Relaxed structures from a DFT study of Rh(C2H4)(acac) adsorbed on Rh(111)

They can include metastable forms and reference structures, such as a clean host or a free molecule. Learned potentials proposed many of the starting structures, and made any amorphous part.

A slab (C7H11O2Rh101), relaxed in rev-vdW-DF2 with the first 50 atoms held:
121
Lattice="13.4753 0 0 -6.7377 11.67 0 0 0 25" pbc="T T F"
Rh 0 1.556 6
Rh 2.695 1.556 6
Rh 5.39 1.556 6
Rh 8.085 1.556 6
Rh 10.78 1.556 6
Rh -1.347 3.89 6
Rh 1.348 3.89 6
Rh 4.043 3.89 6
Rh 6.738 3.89 6
Rh 9.433 3.89 6
Rh -2.695 6.224 6
Rh 0 6.224 6
Rh 2.695 6.224 6
Rh 5.39 6.224 6
Rh 8.085 6.224 6
Rh -4.043 8.558 6
Rh -1.347 8.558 6
Rh 1.348 8.558 6
Rh 4.043 8.558 6
Rh 6.738 8.558 6
Rh -5.39 10.892 6
Rh -2.695 10.892 6
Rh 0 10.892 6
Rh 2.695 10.892 6
Rh 5.39 10.892 6
Rh 1.348 0.778 8.2
Rh 4.043 0.778 8.2
Rh 6.738 0.778 8.2
Rh 9.433 0.778 8.2
Rh 12.128 0.778 8.2
Rh 0 3.112 8.2
Rh 2.695 3.112 8.2
Rh 5.39 3.112 8.2
Rh 8.085 3.112 8.2
Rh 10.78 3.112 8.2
Rh -1.347 5.446 8.2
Rh 1.348 5.446 8.2
Rh 4.043 5.446 8.2
Rh 6.738 5.446 8.2
Rh 9.433 5.446 8.2
Rh -2.695 7.78 8.2
Rh 0 7.78 8.2
Rh 2.695 7.78 8.2
Rh 5.39 7.78 8.2
Rh 8.085 7.78 8.2
Rh -4.043 10.114 8.2
Rh -1.347 10.114 8.2
Rh 1.348 10.114 8.2
Rh 4.043 10.114 8.2
Rh 6.738 10.114 8.2
Rh 8.083 0 10.366
Rh 13.468 0.002 10.372
Rh -1.339 2.327 10.369
Rh 1.336 2.318 10.394
Rh 4.034 2.324 10.356
Rh 6.725 2.324 10.367
Rh 9.436 2.326 10.364
Rh -2.694 4.665 10.36
Rh -0.001 4.665 10.356
Rh 2.69 4.664 10.358
Rh 5.388 4.665 10.357
Rh 8.084 4.664 10.357
Rh -4.042 7.004 10.358
Rh -1.349 7.004 10.362
Rh 1.347 7.003 10.359
Rh 4.045 7.005 10.361
Rh 6.736 7.007 10.36
Rh -5.392 9.339 10.359
Rh -2.705 9.342 10.369
Rh -0.003 9.337 10.36
Rh 2.697 9.34 10.359
Rh 5.392 9.348 10.371
Rh -4.051 11.66 10.384
Rh -1.361 11.666 10.367
Rh 4.052 11.668 10.363
Rh 2.708 1.624 12.525
Rh 5.398 1.562 12.544
Rh 8.088 1.553 12.532
Rh 10.757 1.563 12.518
Rh -1.351 3.907 12.528
Rh 1.35 3.913 12.529
Rh 4.051 3.904 12.526
Rh 6.743 3.891 12.53
Rh 9.43 3.89 12.53
Rh -2.694 6.216 12.531
Rh 0.002 6.231 12.53
Rh 2.695 6.23 12.531
Rh 5.389 6.214 12.529
Rh 8.087 6.206 12.529
Rh -4.034 8.526 12.527
Rh 6.737 8.516 12.523
Rh -1.345 8.559 12.534
Rh 1.35 8.554 12.529
Rh 4.035 8.553 12.531
Rh -5.403 10.853 12.543
Rh 0.005 10.887 12.534
Rh 2.701 10.882 12.531
Rh -0.019 1.589 12.648
Rh -2.664 10.852 12.605
Rh 5.408 10.878 12.662
O -5.914 10.624 14.537
Rh 2.737 0.128 14.602
C 6.303 11.162 14.639
C -0.525 0.982 14.671
H 5.347 1.143 14.802
H 11.917 1.314 14.855
C 4.422 1.169 15.405
C 0.411 1.801 15.432
H 5.46 9.326 15.417
H -0.99 3.461 15.458
C 5.443 10.404 15.632
H 4.403 10.759 15.611
H 4.088 2.17 15.688
O 1.588 1.47 15.759
H 0.703 3.88 15.886
C -0.083 3.118 15.976
H -2.026 10.809 16.136
C 4.112 0.05 16.21
H 5.852 10.564 16.648
H -0.311 2.992 17.047
H 3.543 0.179 17.134

A slab (C7H11O2Rh101), relaxed in rev-vdW-DF2 with the first 50 atoms held:
121
Lattice="13.4753 0 0 -6.7377 11.67 0 0 0 25" pbc="T T F"
Rh 0 1.556 6
Rh 2.695 1.556 6
Rh 5.39 1.556 6
Rh 8.085 1.556 6
Rh 10.78 1.556 6
Rh -1.347 3.89 6
Rh 1.348 3.89 6
Rh 4.043 3.89 6
Rh 6.738 3.89 6
Rh 9.433 3.89 6
Rh -2.695 6.224 6
Rh 0 6.224 6
Rh 2.695 6.224 6
Rh 5.39 6.224 6
Rh 8.085 6.224 6
Rh -4.043 8.558 6
Rh -1.347 8.558 6
Rh 1.348 8.558 6
Rh 4.043 8.558 6
Rh 6.738 8.558 6
Rh -5.39 10.892 6
Rh -2.695 10.892 6
Rh 0 10.892 6
Rh 2.695 10.892 6
Rh 5.39 10.892 6
Rh 1.348 0.778 8.2
Rh 4.043 0.778 8.2
Rh 6.738 0.778 8.2
Rh 9.433 0.778 8.2
Rh 12.128 0.778 8.2
Rh 0 3.112 8.2
Rh 2.695 3.112 8.2
Rh 5.39 3.112 8.2
Rh 8.085 3.112 8.2
Rh 10.78 3.112 8.2
Rh -1.347 5.446 8.2
Rh 1.348 5.446 8.2
Rh 4.043 5.446 8.2
Rh 6.738 5.446 8.2
Rh 9.433 5.446 8.2
Rh -2.695 7.78 8.2
Rh 0 7.78 8.2
Rh 2.695 7.78 8.2
Rh 5.39 7.78 8.2
Rh 8.085 7.78 8.2
Rh -4.043 10.114 8.2
Rh -1.347 10.114 8.2
Rh 1.348 10.114 8.2
Rh 4.043 10.114 8.2
Rh 6.738 10.114 8.2
Rh 5.391 9.333 10.348
Rh 4.039 11.667 10.35
Rh -1.336 2.327 10.38
Rh 1.334 2.324 10.378
Rh 4.033 2.326 10.354
Rh 6.738 2.335 10.353
Rh 9.438 2.335 10.357
Rh -2.693 4.665 10.361
Rh 0.002 4.664 10.356
Rh 2.694 4.671 10.366
Rh 5.39 4.675 10.358
Rh 8.085 4.668 10.357
Rh -1.346 7.001 10.359
Rh 1.352 7.001 10.357
Rh 4.046 7.023 10.384
Rh 6.73 7.005 10.361
Rh 9.429 7.003 10.359
Rh -2.703 9.334 10.359
Rh 0.01 9.328 10.374
Rh 2.711 9.329 10.377
Rh 8.07 9.337 10.38
Rh -4.076 11.653 10.395
Rh -1.353 11.666 10.354
Rh 1.35 11.667 10.356
Rh 6.738 11.667 10.39
Rh 2.733 1.585 12.511
Rh 5.403 1.556 12.522
Rh 8.08 1.562 12.529
Rh 10.761 1.563 12.518
Rh -1.345 3.899 12.527
Rh 1.345 3.898 12.53
Rh 4.051 3.88 12.528
Rh 6.743 3.883 12.529
Rh 9.432 3.892 12.53
Rh -2.692 6.218 12.529
Rh -0.006 6.219 12.527
Rh 2.704 6.19 12.524
Rh 5.407 6.189 12.53
Rh 8.088 6.219 12.53
Rh -4.032 8.54 12.527
Rh -1.347 8.551 12.53
Rh 1.334 8.569 12.536
Rh -2.666 10.882 12.519
Rh -0.006 10.898 12.529
Rh 2.674 10.923 12.518
Rh 5.346 10.912 12.47
Rh 6.738 8.508 12.553
Rh -0.02 1.549 12.667
Rh -5.347 10.896 12.695
Rh 4.04 8.554 12.759
C 3.118 8.075 14.601
H 2.053 8.41 14.63
Rh 5.698 9.695 14.58
C 1.24 0.094 14.811
C 0.219 1.154 14.8
H 3.174 6.982 14.767
O -5.811 10.477 14.766
H 0.636 2.133 15.074
H 2.95 1.384 15.191
H -3.435 11.296 15.268
C 12.403 0.922 15.437
C 4.004 8.884 15.447
C 2.555 0.4 15.488
H -1.477 3.056 15.496
H 10.568 1.997 15.729
O 5.173 11.458 15.691
C 11.639 2.12 15.943
H 3.523 9.761 15.901
H 4.594 8.293 16.179
H 2.375 0.419 16.58
H 11.757 2.172 17.038

A slab (C7H11O2Rh101), relaxed in rev-vdW-DF2 with the first 50 atoms held:
121
Lattice="13.4753 0 0 -6.7377 11.67 0 0 0 25" pbc="T T F"
Rh 0 1.556 6
Rh 2.695 1.556 6
Rh 5.39 1.556 6
Rh 8.085 1.556 6
Rh 10.78 1.556 6
Rh -1.347 3.89 6
Rh 1.348 3.89 6
Rh 4.043 3.89 6
Rh 6.738 3.89 6
Rh 9.433 3.89 6
Rh -2.695 6.224 6
Rh 0 6.224 6
Rh 2.695 6.224 6
Rh 5.39 6.224 6
Rh 8.085 6.224 6
Rh -4.043 8.558 6
Rh -1.347 8.558 6
Rh 1.348 8.558 6
Rh 4.043 8.558 6
Rh 6.738 8.558 6
Rh -5.39 10.892 6
Rh -2.695 10.892 6
Rh 0 10.892 6
Rh 2.695 10.892 6
Rh 5.39 10.892 6
Rh 1.348 0.778 8.2
Rh 4.043 0.778 8.2
Rh 6.738 0.778 8.2
Rh 9.433 0.778 8.2
Rh 12.128 0.778 8.2
Rh 0 3.112 8.2
Rh 2.695 3.112 8.2
Rh 5.39 3.112 8.2
Rh 8.085 3.112 8.2
Rh 10.78 3.112 8.2
Rh -1.347 5.446 8.2
Rh 1.348 5.446 8.2
Rh 4.043 5.446 8.2
Rh 6.738 5.446 8.2
Rh 9.433 5.446 8.2
Rh -2.695 7.78 8.2
Rh 0 7.78 8.2
Rh 2.695 7.78 8.2
Rh 5.39 7.78 8.2
Rh 8.085 7.78 8.2
Rh -4.043 10.114 8.2
Rh -1.347 10.114 8.2
Rh 1.348 10.114 8.2
Rh 4.043 10.114 8.2
Rh 6.738 10.114 8.2
Rh -0.001 0.008 10.361
Rh 10.782 0.008 10.36
Rh 1.346 2.34 10.356
Rh 4.042 2.333 10.358
Rh 6.739 2.332 10.357
Rh 9.435 2.34 10.355
Rh -1.348 2.351 10.377
Rh -2.678 4.668 10.391
Rh -0.017 4.67 10.394
Rh 2.69 4.669 10.359
Rh 5.39 4.669 10.359
Rh 8.09 4.669 10.36
Rh -4.039 7.01 10.354
Rh -1.348 7.002 10.364
Rh 1.344 7.011 10.354
Rh 4.045 7.004 10.357
Rh 6.736 7.004 10.358
Rh -5.383 9.336 10.363
Rh -2.677 9.323 10.384
Rh -0.018 9.322 10.386
Rh 2.689 9.335 10.361
Rh 5.391 9.339 10.356
Rh -4.039 11.664 10.364
Rh -1.348 11.663 10.359
Rh 1.344 11.664 10.362
Rh 0.008 1.55 12.52
Rh 2.702 1.555 12.528
Rh 5.392 1.559 12.527
Rh 8.082 1.553 12.529
Rh 10.773 1.55 12.523
Rh 1.366 3.885 12.526
Rh 4.051 3.886 12.529
Rh 6.733 3.885 12.529
Rh 9.417 3.881 12.527
Rh -2.789 6.227 12.515
Rh 0.096 6.233 12.512
Rh 2.715 6.228 12.526
Rh 5.392 6.221 12.532
Rh 8.07 6.226 12.527
Rh -4.07 8.562 12.53
Rh 1.379 8.566 12.532
Rh 4.053 8.562 12.53
Rh 6.731 8.562 12.531
Rh -5.397 10.901 12.532
Rh -2.701 10.894 12.527
Rh 0.013 10.895 12.526
Rh 2.708 10.902 12.532
Rh 5.393 10.888 12.53
Rh -1.342 3.885 12.782
Rh -1.347 8.556 12.781
Rh -1.351 6.429 14.505
C -1.358 9.243 14.822
H -2.265 9.87 14.866
H -0.441 9.853 14.884
H -1.291 2.377 15.029
C -1.308 3.473 14.96
H 9.799 2.207 15.344
H 1.11 2.289 15.34
C 10.924 4.039 15.511
C -0.082 4.077 15.512
O -2.718 5.271 15.698
O 0.046 5.313 15.697
C -1.378 8.086 15.719
C 9.859 3.094 15.992
C 1.011 3.167 15.996
H 8.887 3.6 16.032
H 1.963 3.708 16.053
H -2.309 7.938 16.287
H -0.474 7.939 16.329
H 0.745 2.806 17.005
H 10.126 2.755 17.009

A slab (C7H11O2Rh101), relaxed in rev-vdW-DF2 with the first 50 atoms held:
121
Lattice="13.4753 0 0 -6.7377 11.67 0 0 0 25" pbc="T T F"
Rh 0 1.556 6
Rh 2.695 1.556 6
Rh 5.39 1.556 6
Rh 8.085 1.556 6
Rh 10.78 1.556 6
Rh -1.347 3.89 6
Rh 1.348 3.89 6
Rh 4.043 3.89 6
Rh 6.738 3.89 6
Rh 9.433 3.89 6
Rh -2.695 6.224 6
Rh 0 6.224 6
Rh 2.695 6.224 6
Rh 5.39 6.224 6
Rh 8.085 6.224 6
Rh -4.043 8.558 6
Rh -1.347 8.558 6
Rh 1.348 8.558 6
Rh 4.043 8.558 6
Rh 6.738 8.558 6
Rh -5.39 10.892 6
Rh -2.695 10.892 6
Rh 0 10.892 6
Rh 2.695 10.892 6
Rh 5.39 10.892 6
Rh 1.348 0.778 8.2
Rh 4.043 0.778 8.2
Rh 6.738 0.778 8.2
Rh 9.433 0.778 8.2
Rh 12.128 0.778 8.2
Rh 0 3.112 8.2
Rh 2.695 3.112 8.2
Rh 5.39 3.112 8.2
Rh 8.085 3.112 8.2
Rh 10.78 3.112 8.2
Rh -1.347 5.446 8.2
Rh 1.348 5.446 8.2
Rh 4.043 5.446 8.2
Rh 6.738 5.446 8.2
Rh 9.433 5.446 8.2
Rh -2.695 7.78 8.2
Rh 0 7.78 8.2
Rh 2.695 7.78 8.2
Rh 5.39 7.78 8.2
Rh 8.085 7.78 8.2
Rh -4.043 10.114 8.2
Rh -1.347 10.114 8.2
Rh 1.348 10.114 8.2
Rh 4.043 10.114 8.2
Rh 6.738 10.114 8.2
Rh 4.056 2.35 10.327
Rh 0.012 0.002 10.385
Rh 10.781 0 10.361
Rh -1.343 2.338 10.358
Rh 1.344 2.333 10.35
Rh 6.736 2.33 10.361
Rh 9.432 2.333 10.36
Rh -2.69 4.666 10.361
Rh 0.006 4.66 10.376
Rh 2.684 4.659 10.378
Rh 5.388 4.668 10.357
Rh 8.088 4.668 10.355
Rh -4.04 7.015 10.362
Rh -1.348 7.004 10.363
Rh 1.346 6.999 10.363
Rh 4.04 6.999 10.364
Rh 6.741 7.008 10.358
Rh -0.004 9.335 10.36
Rh 2.694 9.335 10.358
Rh 5.391 9.339 10.362
Rh -5.39 9.359 10.386
Rh -2.695 9.364 10.403
Rh -4.041 11.659 10.36
Rh -1.357 11.665 10.377
Rh 1.342 11.668 10.363
Rh 2.769 1.55 12.427
Rh 5.404 1.569 12.526
Rh 8.092 1.553 12.533
Rh 10.777 1.555 12.532
Rh -1.358 3.895 12.531
Rh 4.062 3.901 12.526
Rh 6.747 3.89 12.528
Rh 9.428 3.888 12.531
Rh -2.694 6.217 12.53
Rh 0.006 6.213 12.537
Rh 2.692 6.207 12.537
Rh 5.397 6.224 12.531
Rh 8.084 6.213 12.527
Rh -4.044 8.521 12.527
Rh -1.328 8.543 12.536
Rh 4.035 8.547 12.531
Rh 6.72 8.539 12.529
Rh 1.352 8.551 12.531
Rh 0.009 10.88 12.529
Rh 2.686 10.886 12.532
Rh 5.368 10.877 12.534
Rh -0.078 1.538 12.585
Rh 1.354 3.853 12.617
Rh -5.4 10.901 12.593
Rh -2.704 10.902 12.797
Rh 1.445 1.906 14.511
O -5.002 11.324 14.653
C -3.791 10.768 14.811
H -4.554 8.734 14.893
C -2.57 11.531 14.919
H -1.701 10.942 15.235
H -0.298 3.854 15.329
C 4.256 1.24 15.405
H 6.428 1.18 15.444
H -2.847 8.908 15.438
C -3.834 9.388 15.424
O 3.281 2.019 15.584
H 5.696 2.782 15.805
C 0.519 3.323 15.826
C 5.593 1.698 15.936
H -0.65 1.525 16.194
H 1.309 3.959 16.234
C 0.308 2.029 16.339
H -4.205 9.486 16.461
H 5.632 1.479 17.017
H 0.933 1.642 17.148
